Relaxed structures: amorphous Si53Ba35Al12 oxide

A learned potential made each cell by melting and quenching, and DFT then relaxed it at 0 K.

A cell of the glass, with its volume free (Al6Ba13O62Si20), relaxed in r2SCAN+rVV10:
101
Lattice="11.6445 0 0 0 11.6445 0 0 0 11.6445" pbc="T T T"
O 8.5 1.58 0.008
O 9.473 4.032 0.094
O 3.054 10.407 0.117
Si 8.527 9.486 0.334
Si 0.825 1.441 0.54
Ba 6.067 2.69 0.516
O 10.888 7.398 0.606
O 0.685 11.442 0.57
O 7.441 10.645 0.715
Si 0.863 7.499 0.824
O 10.958 2.003 0.862
Si 1.879 10.423 1.128
Ba 6.09 6.352 1.449
O 1.2 8.952 1.429
O 4.405 4.354 1.713
Al 9.221 4.7 1.685
O 8.794 6.397 1.745
O 9.36 9.097 1.796
O 1.626 1.895 1.93
O 1.217 6.288 1.891
Si 9.877 7.561 1.897
O 4.907 8.577 2.059
O 7.783 4.024 2.338
O 10.774 4.65 2.498
O 2.192 11.044 2.65
O 4.075 1.332 2.77
O 6.856 1.479 2.941
Si 2.519 0.982 2.981
Si 0.129 5.803 3.079
O 10.812 7.201 3.238
Si 5.546 9.056 3.436
Ba 8.346 10.871 3.532
Al 7.379 2.986 3.635
O 5.685 10.676 3.649
Al 5.448 0.738 3.679
O 7 8.37 3.719
Ba 3.393 4.053 3.833
Ba 11.273 2.471 4.03
O 0.873 5.216 4.347
O 1.995 1.407 4.431
O 6.085 3.799 4.635
O 4.569 8.577 4.732
O 8.713 2.701 4.762
O 10.636 0.091 4.908
O 5.47 1.386 5.294
Ba 1.416 10.426 5.261
Ba 6.982 6.421 5.458
Si 5.833 2.789 5.955
O 8.972 5.03 5.96
Si 8.676 3.481 6.226
Si 4.708 8.824 6.32
O 8.511 11.193 6.401
Si 10.157 11.187 6.364
Ba 10.805 7.144 6.464
O 1.529 8.219 6.534
O 10.774 9.721 6.614
O 7.18 3.08 6.837
O 4.553 3.327 6.812
O 6.264 8.697 6.759
O 3.986 10.222 6.758
O 4.011 7.573 7.096
O 9.724 2.881 7.295
O 10.705 0.466 7.633
O 8.396 7.449 7.579
Si 2.522 7.869 7.718
O 1.839 11.498 7.741
O 6.099 0.474 7.772
Al 7.572 11.236 7.87
Si 7.167 8.308 8.124
Si 3.14 10.679 8.129
Si 4.487 3.684 8.426
Al 9.655 1.599 8.477
Ba 1.055 2.535 8.51
O 5.39 5.018 8.596
O 2.065 6.596 8.588
O 2.727 9.188 8.751
O 7.388 9.753 8.786
O 3.018 3.887 8.943
O 8.434 0.546 9.097
O 6.293 7.388 9.142
O 11.304 7.587 9.098
Si 5.4 0.792 9.172
O 4.068 11.472 9.195
O 5.107 2.406 9.296
Ba 11.545 10.149 9.344
Si 0.793 6.564 9.619
O 10.391 2.263 9.914
O 0.277 5.086 9.875
Si 5.73 6.002 9.875
Ba 9.168 6.189 10.091
O 6.226 0.392 10.508
O 6.843 5.222 10.759
O 4.54 6.471 10.839
Al 8.009 0.067 10.865
O 1.537 2.086 10.938
O 9.397 10.412 10.94
O 1.506 7.181 11.034
Ba 5.145 9.345 11.136
Si 9.817 2.482 11.417
Ba 2.657 4.609 11.445
O 7.921 8.123 11.439

A cell of the glass, with its volume free (Al4Ba14O62Si21), relaxed in r2SCAN+rVV10:
101
Lattice="11.6088 0 0 0 11.6088 0 0 0 11.6088" pbc="T T T"
O 4.519 2.511 -0.001
O 11.177 3.125 0.039
O 10.397 7.345 0.103
O 2.087 11.324 0.224
O 0.603 9.208 0.306
O 7.851 10.507 0.332
O 8.538 3.346 0.713
Ba 1.916 3.618 0.697
O 11.126 0.045 0.829
O 3.608 9.282 0.805
Si 4.987 8.39 0.867
Si 0.776 10.706 1.039
Si 10.071 3.512 1.112
O 5.292 4.56 1.114
O 1.036 6.283 1.135
Ba 6.782 1.656 1.275
O 7.175 6.363 1.314
O 10.204 5.149 1.431
Si 11.083 6.523 1.365
O 4.531 7.044 1.646
O 6.107 9.153 1.719
Si 5.749 5.932 1.83
Si 7.528 9.944 1.857
O 8.785 9.036 2.348
O 10.259 2.77 2.571
O 1.246 10.519 2.565
Ba 3.714 0.038 2.844
O 10.733 7.315 2.763
O 7.369 11.212 2.795
Ba 10.025 0.057 3.127
O 5.339 2.08 3.314
Ba 1.886 8.015 3.274
O 0.969 3.662 3.371
O 5.766 5.63 3.432
Ba 8.379 5.089 3.522
Si 9.645 8.319 3.595
Si 11.136 3.145 3.959
O 3.197 5.272 4.076
O 3.849 9.55 4.313
O 10.531 9.401 4.371
O 8.665 7.458 4.531
O 2.876 2.31 4.641
Al 2.164 3.94 4.633
Si 5.855 2.585 4.729
O 10.367 4.302 4.744
Si 4.706 5.423 4.668
O 11.151 1.759 4.8
O 7.42 2.768 4.938
O 5.087 3.945 5.317
Si 3.083 9.863 5.699
O 2.812 11.557 5.67
O 5.078 1.413 5.848
O 4.966 6.509 5.797
O 1.647 9.153 5.818
Si 3.376 1.46 5.885
Ba 6.557 8.636 5.974
O 1.572 4.304 6.202
Ba 0.046 11.275 6.281
Ba 9.399 3.065 6.798
Ba 11.059 7.655 7.004
O 4.055 9.659 6.96
O 7.083 11.382 6.983
O 8.976 9.496 7.23
O 3.039 2.108 7.3
Al 5.934 0.99 7.421
O 9.574 0.522 7.551
Si 1.042 4.784 7.675
O 11.077 5.143 7.678
Si 8.49 10.945 7.719
O 6.38 2.624 7.916
Ba 4.506 4.981 7.919
O 1.999 6.011 8.147
O 0.836 0.939 8.378
O 4.813 0.293 8.595
Si 1.999 2.01 8.595
Al 4.446 10.184 8.55
O 1.354 3.513 8.725
O 5.867 9.199 8.721
O 6.451 6.589 8.937
Si 6.991 2.794 9.436
O 8.536 3.162 9.378
O 8.151 10.957 9.368
O 0.086 8.088 9.511
Si 6.341 7.993 9.65
O 3.253 9.833 9.816
O 2.961 1.745 9.852
Ba 10.457 1.157 10.085
O 6.452 1.506 10.231
O 6.151 4.061 10.174
Al 4.627 1.221 10.272
Ba 2.375 7.165 10.344
O 7.81 8.4 10.295
Si 8.402 9.894 10.54
O 3.679 4.903 10.638
O 10.005 9.774 10.644
Ba 8.432 5.581 10.705
Si 11.088 8.598 10.878
O 5.316 7.975 10.953
Si 4.878 4.042 11.238
Si 3.364 10.493 11.283
O 4.637 11.458 11.421

A cell of the glass, with its volume free (Al6Ba13O62Si20), relaxed in r2SCAN+rVV10:
101
Lattice="11.5869 0 0 0 11.5869 0 0 0 11.5869" pbc="T T T"
O 1.108 8.775 0.069
O 8.197 11.326 0.061
O 11.49 3.461 0.178
Ba 1.418 0.728 0.316
O 3.262 10.186 0.734
O 6.642 4.424 0.811
O 4.273 5.466 0.819
Al 11.29 9.498 0.812
O 10.084 8.246 0.91
Si 2.662 6.015 0.995
O 7.451 7.587 1.076
Ba 8.756 2.878 1.243
O 5.854 10.436 1.275
Al 7.488 10.987 1.666
Al 0.473 3.956 1.833
O 2.859 7.41 1.776
Si 8.736 8.18 1.809
O 10.596 1.132 1.89
Si 4.351 10.498 1.937
O 1.645 2.481 1.998
O 1.89 5.031 2.037
O 10.634 5.168 1.968
Ba 4.307 2.801 2.091
O 8.402 9.651 2.396
O 11.489 10.259 2.386
O 3.976 0.347 2.545
O 7.653 0.905 2.496
Ba 6.281 6.245 2.849
Si 10.988 0.102 3.035
O 9.083 7.107 3.053
O 4.195 9.39 3.141
Si 9.888 5.65 3.331
Al 3.131 8.034 3.342
O 8.631 4.564 3.498
Si 1.257 2.238 3.563
O 0.109 3.402 3.633
O 6.177 3.647 3.65
O 0.762 0.694 3.854
Al 8.258 0.683 4.11
O 3.936 6.624 4.233
O 9.839 11.467 4.18
Si 7.558 3.674 4.409
O 2.549 2.603 4.452
O 1.884 8.34 4.552
O 10.715 5.901 4.677
O 6.933 11.23 4.723
O 8.266 2.298 4.876
Ba 1.606 5.058 5.036
Ba 10.333 8.666 4.96
Ba 3.506 0.327 5.068
O 5.867 7.629 5.58
O 7.398 4.676 5.723
Si 4.487 6.817 5.742
Si 2.044 8.575 6.17
Si 6.885 11.055 6.288
O 8.356 8.173 6.363
O 4.893 5.437 6.529
O 3.234 7.408 6.627
O 2.671 9.995 6.59
Si 6.854 8.206 6.791
O 8.373 11.32 6.843
O 5.824 0.561 6.938
Ba 10.012 3.897 6.945
Si 6.266 4.595 6.886
O 0.64 8.341 6.896
O 6.229 9.738 6.948
O 5.691 3.087 6.98
O 1.05 3.679 7.254
O 2.187 1.126 7.618
O 10.288 1.41 7.566
Si 6.149 1.851 7.883
Si 8.939 0.735 7.995
Ba 0.373 10.879 8.127
Si 1.705 2.555 8.2
O 7.054 4.912 8.229
O 6.349 7.541 8.182
O 7.716 1.817 8.289
Ba 4.055 10.721 8.616
O 3.029 3.266 8.934
O 5.181 1.666 9.159
Ba 3.461 6.2 9.156
Al 7.234 6.346 9.191
O 9.129 11.278 9.247
O 0.705 2.188 9.527
O 10.273 4.031 9.495
O 8.621 7.059 9.832
Si 4.124 2.663 9.986
O 2.047 10.538 10.024
Si 11.021 2.893 10.31
O 4.972 4.002 10.323
O 3.657 8.526 10.285
O 5.954 6.289 10.467
O 9.986 1.626 10.71
Ba 6.713 8.892 10.711
Si 9.535 0.042 10.81
Ba 10.808 6.305 10.838
O 1.973 6.006 11.14
Si 2.52 9.365 11.083
O 3.612 1.878 11.241
O 10.793 10.702 11.183
Si 5.56 5.049 11.431

A cell of the glass, with its volume free (Al4Ba14O62Si21), relaxed in r2SCAN+rVV10:
101
Lattice="11.7337 0 0 0 11.7337 0 0 0 11.7337" pbc="T T T"
O 10.22 1.053 0.035
O 3.967 3.69 0.354
Si 3.739 10.036 0.47
O 1.154 3.244 0.87
Ba 6.387 0.633 0.978
O 6.919 8.607 1.015
O 5.982 5.273 1.075
O 9.798 8.805 1.109
Si 11.036 9.829 1.343
O 3.246 8.761 1.377
O 4.217 11.14 1.523
Si 9.965 0.996 1.636
Si 4.956 4.164 1.567
Al 8.339 8.312 1.98
O 8.504 1.369 2.082
O 10.558 11.232 2.104
O 5.687 2.85 2.176
O 0.447 9.061 2.193
O 10.921 2.135 2.346
Si 0.773 2.549 2.306
O 2.189 6.66 2.598
Al 2.027 8.421 2.574
Ba 11.2 6.36 2.685
O 8.604 6.777 2.684
Ba 7.916 4.122 2.761
O 3.853 4.573 2.751
O 1.584 1.319 2.881
O 8.062 9.541 3.221
O 0.855 3.834 3.326
Ba 5.116 9.224 3.529
Ba 3.951 1.648 3.642
Si 3.28 5.884 3.553
O 5.956 0.034 3.952
O 4.457 6.755 4.184
O 2.369 8.897 4.241
O 9.904 5.024 4.354
Si 8.51 10.153 4.617
Ba 11.726 0.258 4.701
O 8.484 0.042 4.787
Si 1.454 3.919 4.844
O 2.397 5.249 4.83
O 0.137 7.483 4.884
Si 6.959 0.631 5.024
O 6.917 2.229 5.123
O 9.951 9.654 5.095
Ba 8.362 6.97 5.336
O 2.284 2.698 5.439
O 7.126 4.739 5.434
Si 1.384 8.313 5.424
O 7.342 9.526 5.631
Si 10.227 4.333 5.738
O 0.099 4.008 5.811
O 9.232 3.053 5.948
Si 7.584 3.37 6.143
O 0.787 9.652 6.227
O 4.732 9.823 6.175
O 6.553 0.069 6.566
Al 10.824 9.291 6.568
Si 6.196 10.184 6.626
Ba 4.778 5.764 6.682
O 2.196 7.537 6.661
O 9.794 5.294 7.015
O 0.116 1.006 7.112
O 10.23 7.879 7.377
O 7.138 3.184 7.661
O 7.021 7.012 7.701
O 10.39 10.529 7.748
Ba 1.412 3.197 7.96
O 0.293 5.993 7.957
Si 10.46 6.403 8.044
Si 1.771 6.7 8.065
O 6.543 9.678 8.147
O 2.751 5.444 8.209
Si 11.269 0.072 8.262
Ba 2.991 9.758 8.271
Si 6.273 8.084 8.62
O 4.709 7.768 8.699
Ba 7.246 1.004 9.051
O 10.156 0.868 9.205
O 0.752 11.259 9.21
O 1.816 7.735 9.286
O 9.788 6.411 9.482
O 4.843 4.344 9.705
Ba 7.54 4.946 9.673
Ba 9.667 9.031 9.973
O 6.922 8.053 10.158
O 11.722 2.693 10.305
O 2.616 2.771 10.27
O 8.925 2.876 10.342
Si 10.218 1.969 10.429
O 5.214 1.801 10.523
Si 4.289 3.116 10.577
Ba 3.742 6.519 10.788
O 7.469 10.53 10.919
Al 1.119 11.082 10.911
O 2.661 10.315 11.03
Si 1.342 2.377 11.236
Si 6.603 9.233 11.304
O 4.99 9.484 11.253
O 11.552 10.151 11.583
O 1.349 0.863 11.673
